Relaxed structures from a DFT study of gaseous IrCl(CO)3; name: tricarbonylchloroiridium

They can include metastable forms and fragments. An ion may have rearranged or come apart. Learned potentials proposed many of the starting structures.

The neutral form of IrCl(CO)3 (3 C, 1 Cl, 1 Ir and 3 O atoms, singlet), relaxed in ωB97X-D3(BJ):
8
pbc="F F F"
Ir -0.152 -0.033 -0.214
Cl -1.49 -0.34 -2.089
C 0.922 0.216 1.289
O 1.578 0.37 2.207
C 1.311 -0.841 -1.215
O 2.143 -1.313 -1.811
C -1.702 0.748 0.67
O -2.611 1.195 1.163

The cation of IrCl(CO)3 (3 C, 1 Cl, 1 Ir and 3 O atoms, charge +1, doublet), relaxed in ωB97X-D3(BJ):
8
pbc="F F F"
Ir -0.118 0.098 -0.276
Cl -1.534 -0.734 -1.81
C 0.955 0.205 1.351
O 1.544 0.192 2.305
C 1.347 -0.774 -1.307
O 2.144 -1.274 -1.908
C -1.712 0.92 0.593
O -2.626 1.367 1.053

The anion of IrCl(CO)3 (3 C, 1 Cl, 1 Ir and 3 O atoms, charge -1, doublet), relaxed in ωB97X-D3(BJ):
8
pbc="F F F"
Ir -0.15 -0.046 -0.196
Cl -1.637 -0.715 -1.97
C 0.893 0.111 1.305
O 1.557 0.229 2.245
C 1.312 -0.682 -1.264
O 2.18 -1.149 -1.869
C -1.624 0.885 0.61
O -2.531 1.367 1.139
